Relaxed structures from a DFT study of these cases:
- a Ga vacancy near the interface of amorphous Al2O3 on amorphous InGa3Zn2O8
- a Ga vacancy with added 3 H near the interface of amorphous Al2O3 on amorphous InGa3Zn2O8

They can include metastable forms and reference structures, such as a clean host or a free molecule. Learned potentials proposed many of the starting structures, and made any amorphous part.

A periodic cell (Al52Ga29H3In10O158Zn20), relaxed in r2SCAN:
272
Lattice="11 0 0 0 11 0 0 0 25.3497" pbc="T T T"
Ga 8.358 3.897 0.236
O 7.861 9.37 0.224
O 0.278 9.898 0.28
In 2.503 3.889 0.446
Zn 7.566 0.327 0.715
Zn 3.602 0.658 0.678
O 5.603 7.187 0.746
Ga 9.579 9.075 0.927
Ga 5.529 5.221 0.969
Ga 3.425 7.332 1.006
O 5.78 3.176 1.213
O 3.673 5.46 1.158
O 8.945 5.45 1.168
O 1.504 7.718 1.193
In 10.978 6.177 1.253
O 8.962 2.806 1.619
O 2.991 2.27 1.676
Zn 10.906 2.854 1.699
O 3.291 10.08 1.721
O 0.355 0.974 1.762
Zn 1.437 9.693 1.9
O 8.979 10.537 2.137
O 6.267 0.33 2.175
O 0.79 4.441 2.317
O 9.857 7.78 2.324
Ga 6.021 2.071 2.623
O 5.991 5.484 2.808
Zn 8.297 6.374 2.788
O 3.911 7.799 2.79
O 7.251 7.971 3.109
Ga 10.287 0.355 3.158
Zn 8.673 3.637 3.297
Ga 5.608 7.266 3.325
Ga 3.841 9.828 3.448
Ga 2.815 1.982 3.456
In 7.282 9.989 3.468
O 0.374 9.808 3.6
O 4.637 2.51 3.877
Zn 4.772 4.547 3.927
O 0.943 6.693 3.86
O 7.259 2.409 3.957
Ga 10.703 8.049 3.958
O 2.851 0.311 4.123
Ga 1.265 4.786 4.075
O 9.99 1.833 4.269
O 8.698 5.202 4.323
Zn 2.781 7.113 4.35
O 5.413 9.743 4.389
O 1.745 2.92 4.572
O 3.099 5.186 4.687
O 8.653 10.644 4.937
O 2.954 8.889 5.055
Zn 1.598 10.317 5.135
Ga 8.297 1.48 5.221
O 5.152 7.196 5.161
Ga 5.479 2.408 5.58
O 5.891 4.223 5.645
O 10.009 7.956 5.624
Zn 10.698 2.873 5.842
O 0.511 4.667 5.817
Ga 4.636 8.827 5.978
O 6.647 1.109 6.148
In 7.801 4.948 6.243
Zn 4.79 5.843 6.415
O 8.761 2.815 6.503
In 2.423 3.826 6.537
Zn 10.733 6.293 6.59
O 4.03 2.4 6.746
In 9.111 9.52 6.7
O 0.537 10.254 6.688
O 4.538 10.405 7.001
O 7.071 9.111 7.188
O 0.93 2.404 7.413
O 1.367 7.027 7.382
Ga 6.314 10.767 7.437
O 9.198 5.682 7.507
O 3.638 5.053 7.749
O 6.3 5.991 7.657
Zn 1.488 0.543 7.76
O 4.231 7.997 7.823
Ga 0.859 8.698 7.753
O 8.794 0.177 8.111
Ga 4.414 1.879 8.464
In 8.024 2.17 8.472
O 10.124 8.764 8.455
O 6.103 1.148 8.721
Zn 2.855 6.677 8.685
Ga 3.859 9.739 8.678
In 6.218 7.798 8.79
O 3.128 0.682 8.884
Ga 5.434 4.74 8.892
O 2.022 9.48 8.901
O 7.118 3.951 9.027
Ga 0.329 2.689 9.18
Zn 8.771 5.111 9.292
O 9.618 3.176 9.541
O 5.522 9.695 9.592
O 0.22 0.823 9.68
O 4.468 3.249 9.685
O 1.576 3.896 9.757
Ga 9.556 10.907 9.817
Ga 9.579 7.834 9.932
O 4.909 6.185 9.957
O 7.838 7.244 9.957
O 10.115 6.161 10.401
Zn 1.886 10.985 10.352
O 2.009 6.959 10.52
Zn 6.276 0.229 10.586
O 8.184 0.984 10.589
Ga 3.014 3.294 10.818
H 4.548 5.943 10.822
O 9.82 9.437 10.985
In 0.837 5.336 11.21
O 3.04 9.775 11.313
O 2.378 1.673 11.463
In 9.115 2.612 11.669
Zn 7.824 6.387 11.775
Ga 2.222 8.253 11.796
O 5.281 1.028 12.062
O 10.97 3.509 12.067
O 8.146 4.515 12.121
O 3.154 4.62 12.056
H 5.209 7.366 12.317
O 6.168 7.473 12.254
Zn 3.62 0.198 12.507
O 10.239 1.035 12.801
Ga 1.011 1.555 12.756
H 3.368 6.464 12.769
Ga 9.936 9.14 12.851
O 3.471 7.406 13.016
O 8.592 7.853 13.036
O 0.696 8.349 12.983
O 0.624 5.665 13.307
Ga 6.16 1.869 13.404
O 1.924 0.06 13.477
O 8.004 2.155 13.613
O 5.947 3.696 13.645
Zn 4.093 4.218 13.63
Ga 6.904 8.436 13.651
Al 0.131 4.07 13.827
Al 7.803 4.109 13.809
O 6.682 10.212 13.836
O 1.323 2.774 14.041
Al 0.724 7.088 14.272
O 9.745 10.039 14.455
Ga 9.452 0.954 14.586
O 9.517 4.05 14.584
O 7.494 5.649 14.746
Al 3.764 7.531 14.927
O 4.229 5.736 14.99
O 5.528 1.423 15.144
O 5.804 7.67 15.072
O 3.412 9.343 15.071
Al 2.028 10.502 15.113
O 2.106 6.823 15.28
O 10.378 7.316 15.352
Al 6.513 10.948 15.391
O 3.296 3.468 15.487
Al 5.898 5.825 15.604
Al 8.809 6.517 15.672
Al 1.505 2.527 15.805
Al 2.543 5.136 15.838
O 10.559 1.927 15.89
O 0.827 4.311 15.88
O 8.123 0.419 15.956
O 2.341 0.972 16.035
O 8.293 8.243 16.047
Al 9.998 9.024 15.968
O 0.734 9.678 16.038
Al 4.803 2.767 16.15
Al 9.868 3.607 16.37
O 5.864 4.172 16.463
O 5.783 9.84 16.526
Al 6.643 8.248 16.734
Al 4.114 9.419 16.724
O 9.039 5.231 16.907
O 8.164 2.921 16.97
O 4.072 7.686 16.959
O 6.722 6.415 17.169
Al 7.377 4.467 17.356
Al 8.07 1.27 17.509
O 2.657 5.326 17.587
O 4.395 2.005 17.656
O 2.977 10.237 17.662
O 1.634 2.598 17.761
Al 1.225 9.666 17.766
Al 2.777 1.071 17.907
Al 2.93 6.999 18.13
O 10.264 9.16 18.082
O 10.416 3.514 18.192
O 1.484 7.999 18.229
O 6.626 0.658 18.324
Al 1.277 4.369 18.328
O 9.459 0.866 18.516
Al 0.022 1.845 18.533
O 6.944 8.578 18.458
O 0.991 0.248 18.578
O 0.216 5.773 18.579
Al 9.558 5.099 18.947
Al 7.34 6.869 18.928
Al 10.841 7.476 18.947
O 7.603 4.829 19.077
O 9.087 6.908 19.078
Al 5.228 1.606 19.203
Al 9.549 10.282 19.345
Al 6.472 10.103 19.381
O 4.82 9.385 19.648
O 3.494 0.983 19.661
O 3.551 6.825 19.753
O 6.064 2.95 20.127
O 1.972 4.273 20.059
O 6.051 6.477 20.09
O 0.57 1.929 20.248
O 8.054 10.11 20.228
Al 1.082 0.181 20.476
Al 6.237 4.736 20.529
O 5.804 0.501 20.616
Al 4.996 7.864 20.638
O 2.207 9.775 20.589
O 9.876 4.732 20.668
O 0.277 7.534 20.669
Al 3.882 10.519 20.667
Al 3.03 5.524 20.807
O 10.54 10.342 20.769
Al 1.397 3.064 21.247
O 4.455 4.63 21.387
Al 6.657 1.852 21.485
Al 0.126 5.862 21.529
Al 1.82 8.179 21.531
O 6.336 8.613 21.619
O 1.884 6.27 21.916
O 3.68 8.2 21.886
Al 7.701 9.591 21.893
O 8.34 2.364 21.976
O 7.276 4.901 22.034
Al 8.969 4.24 22.149
O 1.1 0.426 22.274
O 2.773 2.474 22.256
O 0.486 3.995 22.399
O 4.008 10.949 22.48
Al 10.719 10.194 22.592
Al 4.211 3.426 22.673
O 9.188 9.07 22.718
O 5.706 2.491 22.846
O 9.857 6.056 22.759
O 7.191 0.114 22.854
Al 2.573 0.844 23.047
O 0.909 8.846 23.037
O 5.077 6.388 23.447
Al 8.527 1.37 23.464
Al 6.653 5.769 23.459
Al 4.284 7.908 23.49
Al 5.463 10.802 23.528
Al 9.315 7.487 23.554
O 10.029 0.486 23.877
O 9.319 3.787 23.95
Al 0.087 3.972 24.08
O 7.649 7.117 24.056
O 5.449 9.144 24.157
O 4.096 3.498 24.435
O 2.953 8.012 24.641
O 2.156 0.561 24.7
Al 5.753 2.604 24.773
O 6.688 4.58 24.84
Al 1.126 8.39 24.783
O 5.169 0.872 24.896
O 7.583 1.923 24.87
O 0.969 5.172 25.003
O 10.338 7.704 24.989
O 0.552 2.599 25.093
Al 6.641 8.197 25.084
Al 0.447 0.752 25.237

A periodic cell (Al52Ga29H3In10O158Zn20), relaxed in r2SCAN:
272
Lattice="11 0 0 0 11 0 0 0 25.3497" pbc="T T T"
Ga 8.356 3.889 0.235
O 7.857 9.364 0.225
O 0.273 9.896 0.28
In 2.507 3.89 0.435
Zn 7.557 0.321 0.709
Zn 3.602 0.658 0.677
O 5.611 7.186 0.761
Ga 9.575 9.073 0.924
Ga 5.53 5.225 0.971
Ga 3.414 7.33 1.016
O 5.78 3.178 1.214
O 8.935 5.447 1.165
O 3.672 5.459 1.163
In 10.966 6.174 1.244
O 1.495 7.715 1.198
O 8.967 2.8 1.617
O 2.984 2.273 1.671
Zn 10.913 2.857 1.697
O 3.284 10.082 1.722
O 0.351 0.974 1.763
Zn 1.43 9.697 1.898
O 8.968 10.535 2.133
O 6.258 0.329 2.17
O 0.776 4.451 2.326
O 9.848 7.774 2.323
Ga 6.013 2.069 2.621
O 5.978 5.485 2.818
Zn 8.285 6.373 2.78
O 3.899 7.8 2.797
O 7.244 7.965 3.141
Ga 10.271 0.358 3.151
Zn 8.676 3.624 3.295
Ga 5.595 7.266 3.336
Ga 2.798 1.989 3.449
Ga 3.825 9.833 3.451
In 7.265 9.988 3.463
O 0.36 9.809 3.591
O 4.624 2.505 3.871
Zn 4.755 4.539 3.921
O 0.947 6.699 3.882
O 7.246 2.408 3.959
Ga 10.699 8.048 3.951
O 2.834 0.319 4.118
Ga 1.255 4.794 4.082
O 9.973 1.836 4.265
O 8.701 5.197 4.312
Zn 2.785 7.12 4.375
O 5.396 9.755 4.392
O 1.73 2.927 4.568
O 3.094 5.183 4.717
O 8.64 10.651 4.922
O 2.934 8.908 5.064
Zn 1.574 10.334 5.124
Ga 8.28 1.481 5.227
O 5.108 7.21 5.17
Ga 5.47 2.399 5.571
O 5.876 4.216 5.633
O 10.001 7.958 5.617
Zn 10.708 2.858 5.825
O 0.506 4.664 5.829
Ga 4.62 8.855 5.987
O 6.633 1.107 6.16
In 7.79 4.948 6.215
Zn 4.78 5.832 6.409
O 8.755 2.818 6.504
In 2.42 3.847 6.549
Zn 10.707 6.289 6.577
O 4.014 2.418 6.736
In 9.079 9.523 6.675
O 0.484 10.276 6.656
O 4.523 10.424 7.024
O 7.036 9.102 7.138
O 0.933 2.39 7.399
O 1.333 7.03 7.38
O 9.173 5.688 7.497
Ga 6.308 10.764 7.48
O 6.308 5.973 7.62
Ga 0.815 8.709 7.699
Zn 1.496 0.518 7.755
O 3.643 5.083 7.795
O 4.195 8.009 7.842
O 8.724 0.167 8.109
Ga 4.409 1.881 8.441
O 10.089 8.775 8.427
In 8.004 2.191 8.468
O 6.096 1.184 8.725
Zn 2.805 6.699 8.688
In 6.202 7.796 8.732
Ga 3.842 9.752 8.709
O 1.983 9.526 8.817
O 3.115 0.713 8.915
Ga 5.434 4.775 8.917
Ga 0.296 2.67 9.145
O 7.1 3.962 9.076
Zn 8.731 5.117 9.272
O 9.605 3.188 9.528
O 5.557 9.733 9.54
O 0.19 0.816 9.662
O 4.448 3.26 9.669
O 1.531 3.889 9.75
Ga 9.524 10.915 9.805
Ga 9.515 7.881 9.911
O 5.012 6.247 9.999
O 7.781 7.303 9.98
O 10.035 6.199 10.378
Zn 1.822 10.932 10.35
Zn 6.277 0.25 10.584
O 8.177 1.004 10.587
O 2.068 6.838 10.556
Ga 2.955 3.189 10.716
H 5.412 6.392 10.876
O 9.809 9.454 10.97
In 0.706 5.342 11.178
O 3.029 9.725 11.216
O 2.356 1.635 11.462
In 9.12 2.609 11.676
H 3.42 5.378 11.655
Zn 7.876 6.388 11.787
Ga 2.386 8.138 11.861
O 3.199 4.507 12.036
O 5.264 1.02 12.053
O 10.957 3.525 12.062
O 8.167 4.518 12.121
O 6.072 7.315 12.306
Zn 3.641 0.092 12.465
H 5.082 7.296 12.522
O 10.252 1.034 12.801
Ga 1.034 1.492 12.79
Ga 9.965 9.112 12.834
O 0.713 8.314 12.939
O 3.605 7.469 13.028
O 8.57 7.867 12.993
O 0.671 5.64 13.284
Ga 6.152 1.87 13.388
O 1.959 0.007 13.474
O 8.002 2.149 13.599
O 5.962 3.7 13.604
Ga 6.861 8.402 13.6
Zn 4.158 4.308 13.704
Al 0.155 4.06 13.835
Al 7.815 4.11 13.809
O 6.654 10.183 13.807
O 1.357 2.762 14.017
Al 0.757 7.075 14.239
O 9.759 10.025 14.432
Ga 9.455 0.941 14.58
O 9.529 4.04 14.576
O 7.508 5.641 14.76
Al 3.762 7.546 14.801
O 4.246 5.753 15.035
O 5.537 1.426 15.129
O 5.843 7.676 15.085
O 3.434 9.345 15.112
Al 2.058 10.488 15.132
O 2.121 6.838 15.279
O 10.388 7.301 15.302
Al 6.505 10.932 15.362
O 3.314 3.483 15.479
Al 5.914 5.855 15.634
Al 8.825 6.512 15.681
Al 1.529 2.534 15.794
O 0.843 4.31 15.84
Al 2.556 5.162 15.849
O 8.118 0.413 15.93
O 10.573 1.923 15.873
Al 10.022 9.007 15.936
O 2.354 0.976 16.027
O 0.741 9.677 16.042
Al 4.817 2.767 16.15
O 8.332 8.237 16.073
Al 9.877 3.597 16.363
O 5.88 4.172 16.46
O 5.8 9.847 16.531
Al 6.666 8.258 16.735
Al 4.136 9.386 16.75
O 9.061 5.221 16.909
O 8.177 2.911 16.96
O 4.138 7.672 17.025
O 6.759 6.415 17.18
Al 7.395 4.461 17.354
Al 8.077 1.257 17.491
O 2.661 5.323 17.598
O 4.405 2.004 17.652
O 2.988 10.233 17.662
O 1.647 2.6 17.753
Al 1.236 9.655 17.773
Al 2.788 1.064 17.901
Al 2.961 6.995 18.144
O 10.294 9.148 18.108
O 10.429 3.506 18.186
O 1.507 7.987 18.235
O 6.639 0.661 18.327
Al 1.293 4.363 18.347
O 9.47 0.851 18.498
Al 0.033 1.836 18.524
O 6.966 8.584 18.462
O 1.006 0.247 18.576
O 0.228 5.764 18.589
Al 9.569 5.093 18.948
Al 7.356 6.874 18.93
Al 10.859 7.471 18.953
O 7.617 4.816 19.078
O 9.102 6.9 19.086
Al 5.237 1.605 19.201
Al 9.557 10.272 19.346
Al 6.483 10.106 19.379
O 3.506 0.982 19.659
O 4.836 9.383 19.659
O 3.559 6.818 19.777
O 6.065 2.951 20.128
O 1.983 4.267 20.072
O 6.066 6.476 20.089
O 0.576 1.927 20.242
O 8.061 10.111 20.236
Al 1.088 0.179 20.473
Al 6.249 4.736 20.524
O 5.813 0.501 20.619
Al 5.006 7.86 20.645
O 2.216 9.775 20.593
O 9.886 4.724 20.671
O 0.289 7.528 20.677
Al 3.892 10.519 20.666
Al 3.037 5.519 20.825
O 10.546 10.342 20.771
Al 1.4 3.054 21.252
O 4.466 4.63 21.397
Al 6.661 1.855 21.482
Al 0.134 5.857 21.533
Al 1.83 8.176 21.535
O 6.344 8.601 21.636
O 1.889 6.263 21.933
O 3.686 8.2 21.895
Al 7.705 9.587 21.897
O 8.344 2.36 21.977
O 7.282 4.899 22.035
Al 8.974 4.236 22.149
O 1.103 0.429 22.273
O 2.779 2.468 22.258
O 0.491 3.986 22.403
O 4.014 10.948 22.482
Al 10.724 10.193 22.591
Al 4.218 3.419 22.671
O 9.194 9.067 22.72
O 5.712 2.486 22.848
O 9.862 6.05 22.761
O 7.196 0.106 22.864
Al 2.578 0.838 23.048
O 0.916 8.848 23.041
Al 8.527 1.365 23.464
Al 6.654 5.766 23.458
O 5.08 6.39 23.467
Al 4.284 7.908 23.499
Al 5.467 10.8 23.532
Al 9.316 7.483 23.551
O 10.032 0.486 23.877
O 9.32 3.784 23.952
Al 0.086 3.969 24.081
O 7.653 7.111 24.057
O 5.446 9.143 24.167
O 4.1 3.496 24.434
O 2.155 0.556 24.701
O 2.951 8.01 24.65
Al 5.756 2.605 24.773
O 6.686 4.574 24.839
Al 1.125 8.389 24.784
O 5.172 0.872 24.899
O 7.585 1.922 24.872
O 0.968 5.169 25.004
O 10.338 7.701 24.989
O 0.555 2.598 25.095
Al 6.64 8.189 25.082
Al 0.445 0.751 25.235

A periodic cell (Al52Ga29H3In10O158Zn20), relaxed in r2SCAN:
272
Lattice="11 0 0 0 11 0 0 0 25.3497" pbc="T T T"
Ga 8.352 3.885 0.228
O 7.85 9.361 0.227
O 0.271 9.889 0.271
In 2.5 3.887 0.433
Zn 7.546 0.317 0.705
Zn 3.595 0.665 0.678
O 5.603 7.18 0.758
Ga 9.572 9.07 0.925
Ga 5.526 5.218 0.972
Ga 3.407 7.323 1.016
O 5.768 3.177 1.21
O 8.927 5.443 1.169
O 3.667 5.454 1.163
In 10.962 6.166 1.25
O 1.489 7.709 1.2
O 8.971 2.804 1.611
O 2.983 2.278 1.678
Zn 10.918 2.852 1.696
O 3.287 10.084 1.72
O 0.351 0.968 1.751
Zn 1.434 9.698 1.887
O 8.971 10.533 2.129
O 6.262 0.338 2.177
O 0.774 4.448 2.336
O 9.852 7.773 2.328
Ga 6.022 2.08 2.623
O 5.988 5.487 2.812
Zn 8.289 6.386 2.782
O 3.899 7.802 2.793
Ga 10.278 0.355 3.144
O 7.243 7.977 3.121
Zn 8.682 3.661 3.275
Ga 5.6 7.271 3.318
Ga 3.836 9.837 3.447
Ga 2.815 2 3.459
In 7.275 9.996 3.466
O 0.37 9.81 3.586
O 7.27 2.432 3.941
O 4.64 2.519 3.882
Zn 4.772 4.557 3.936
O 0.96 6.698 3.889
Ga 10.715 8.047 3.95
O 2.854 0.327 4.118
Ga 1.273 4.792 4.09
O 10.003 1.839 4.253
O 8.72 5.219 4.316
Zn 2.798 7.121 4.383
O 5.407 9.76 4.391
O 1.746 2.93 4.583
O 3.108 5.185 4.724
O 8.655 10.669 4.918
O 2.945 8.913 5.062
Zn 1.586 10.342 5.111
Ga 8.309 1.51 5.202
O 5.123 7.211 5.154
Ga 5.481 2.43 5.585
O 5.911 4.237 5.636
O 10.027 7.969 5.623
Zn 10.754 2.847 5.814
O 0.531 4.671 5.842
Ga 4.629 8.851 5.981
O 6.665 1.144 6.149
In 7.834 4.966 6.232
Zn 4.827 5.851 6.42
O 8.786 2.84 6.488
In 2.44 3.869 6.584
Zn 10.755 6.307 6.579
In 9.136 9.55 6.673
O 0.521 10.285 6.659
O 4.045 2.444 6.768
O 4.561 10.434 7.008
O 7.093 9.132 7.153
O 0.958 2.385 7.392
O 1.384 7.044 7.378
Ga 6.34 10.789 7.427
O 9.224 5.715 7.52
O 6.365 5.993 7.619
Zn 1.554 0.533 7.745
Ga 0.877 8.724 7.702
O 3.689 5.104 7.803
O 4.253 8.024 7.815
O 8.786 0.186 8.087
In 8.026 2.186 8.438
O 10.155 8.805 8.446
Ga 4.45 1.916 8.482
O 6.128 1.165 8.722
Zn 2.873 6.732 8.694
In 6.278 7.812 8.736
Ga 3.897 9.767 8.692
O 2.045 9.548 8.812
O 3.169 0.721 8.917
Ga 5.472 4.795 8.928
O 7.141 3.969 9.065
Ga 0.331 2.669 9.152
Zn 8.841 5.065 9.271
O 9.619 3.156 9.515
O 5.557 9.697 9.599
O 0.217 0.818 9.659
O 4.499 3.286 9.711
O 1.58 3.885 9.694
Ga 9.572 10.887 9.781
Ga 9.633 7.856 9.911
O 5.061 6.312 9.953
O 7.867 7.383 10.011
Zn 1.865 10.977 10.338
O 10.103 6.166 10.469
O 1.996 7.004 10.498
Zn 6.295 0.226 10.591
O 8.201 0.943 10.582
Ga 2.996 3.248 10.778
H 5.337 6.368 10.884
O 9.91 9.45 10.983
In 0.928 5.328 11.207
O 3.026 9.769 11.27
O 2.348 1.645 11.461
In 9.09 2.559 11.655
Zn 8.165 6.361 11.728
Ga 2.272 8.229 11.835
O 5.261 1.037 12.036
O 10.968 3.452 11.983
O 2.942 4.517 12.057
O 8.213 4.488 12.138
O 6.159 6.992 12.413
Zn 3.606 0.177 12.481
H 4.42 7.429 12.598
Ga 1.014 1.571 12.784
Ga 9.985 9.158 12.846
O 10.227 1.045 12.854
H 6.008 6.212 12.966
O 8.629 7.862 12.997
O 0.731 8.325 13.005
O 3.579 7.592 13.069
O 0.495 5.648 13.291
Ga 6.085 1.964 13.352
O 1.919 0.069 13.488
O 7.933 2.179 13.579
O 5.893 3.792 13.58
Zn 4.02 4.359 13.561
Ga 6.927 8.306 13.645
Al 0.021 4.031 13.689
Al 7.803 4.092 13.812
O 6.632 10.077 13.759
O 1.224 2.815 14.091
Al 0.694 7.047 14.272
O 9.757 10.011 14.468
Ga 9.467 0.925 14.621
O 9.513 4.003 14.604
O 7.495 5.636 14.753
Al 3.758 7.545 14.933
O 4.238 5.738 15.006
O 5.497 1.415 15.073
O 5.818 7.639 15.082
O 3.395 9.358 15.117
Al 2.019 10.502 15.126
O 2.107 6.784 15.228
Al 6.478 10.91 15.278
O 10.371 7.282 15.38
O 3.269 3.465 15.481
Al 5.894 5.798 15.645
Al 8.798 6.494 15.723
Al 1.487 2.529 15.844
O 8.073 0.406 15.893
O 10.546 1.89 15.935
Al 2.556 5.125 15.863
O 2.331 0.972 16.041
O 8.288 8.227 16.045
Al 10.006 8.995 15.987
Al 4.773 2.743 16.125
O 0.849 4.29 16.118
O 0.731 9.669 16.053
Al 9.869 3.574 16.399
O 5.862 4.135 16.455
O 5.784 9.844 16.484
Al 6.635 8.249 16.727
Al 4.117 9.434 16.745
O 9.019 5.187 16.92
O 8.149 2.876 16.967
O 4.079 7.694 16.963
O 6.723 6.399 17.176
Al 7.368 4.41 17.375
Al 8.046 1.219 17.479
O 4.395 1.98 17.64
O 2.702 5.338 17.604
O 2.972 10.235 17.689
O 1.624 2.548 17.806
Al 1.226 9.65 17.779
Al 2.77 1.062 17.922
Al 2.946 7.004 18.145
O 10.25 9.124 18.077
O 10.376 3.476 18.225
Al 1.247 4.364 18.224
O 1.484 7.981 18.231
O 6.613 0.627 18.322
O 6.929 8.569 18.45
O 9.436 0.819 18.494
O 0.963 0.214 18.602
Al 0.002 1.816 18.553
O 0.191 5.757 18.555
Al 7.326 6.858 18.928
Al 10.833 7.45 18.944
Al 9.548 5.074 18.957
O 7.585 4.803 19.086
O 9.071 6.887 19.078
Al 5.225 1.587 19.197
Al 9.54 10.249 19.345
Al 6.464 10.089 19.389
O 3.498 0.972 19.665
O 4.815 9.37 19.658
O 3.547 6.83 19.772
O 1.94 4.272 20.025
O 6.049 2.935 20.122
O 6.043 6.467 20.092
O 8.045 10.077 20.233
O 0.541 1.899 20.271
Al 1.059 0.155 20.49
Al 6.221 4.723 20.527
O 5.806 0.486 20.619
O 2.197 9.759 20.593
O 9.862 4.721 20.678
O 0.271 7.51 20.665
Al 4.986 7.85 20.653
Al 3.87 10.504 20.671
Al 3.008 5.502 20.784
O 10.521 10.312 20.778
Al 1.385 3.065 21.217
O 4.438 4.617 21.375
Al 6.646 1.844 21.48
Al 0.125 5.84 21.533
Al 1.814 8.158 21.532
O 6.326 8.593 21.636
O 1.884 6.255 21.914
O 3.671 8.201 21.899
Al 7.69 9.575 21.901
O 8.326 2.353 21.976
O 7.26 4.891 22.034
Al 8.95 4.228 22.149
O 2.755 2.46 22.238
O 1.087 0.391 22.288
O 0.494 3.994 22.393
O 4 10.945 22.481
Al 10.705 10.169 22.601
Al 4.194 3.411 22.659
O 9.175 9.054 22.73
O 5.693 2.482 22.84
O 9.856 6.043 22.767
O 7.183 0.098 22.863
Al 2.561 0.836 23.043
O 0.894 8.816 23.039
Al 8.515 1.358 23.462
Al 6.639 5.761 23.458
O 5.064 6.38 23.457
Al 4.272 7.901 23.499
Al 5.453 10.794 23.532
Al 9.306 7.471 23.558
O 10.016 0.476 23.88
O 9.315 3.776 23.944
Al 0.082 3.969 24.07
O 7.64 7.104 24.058
O 5.436 9.137 24.167
O 4.082 3.488 24.424
O 2.152 0.562 24.701
O 2.942 8.003 24.651
Al 5.744 2.604 24.766
O 6.678 4.569 24.835
Al 1.115 8.375 24.785
O 5.167 0.868 24.899
O 7.575 1.922 24.868
O 0.959 5.167 25.004
O 10.325 7.693 24.997
O 0.549 2.597 25.086
Al 6.633 8.187 25.084
Al 0.438 0.749 25.227
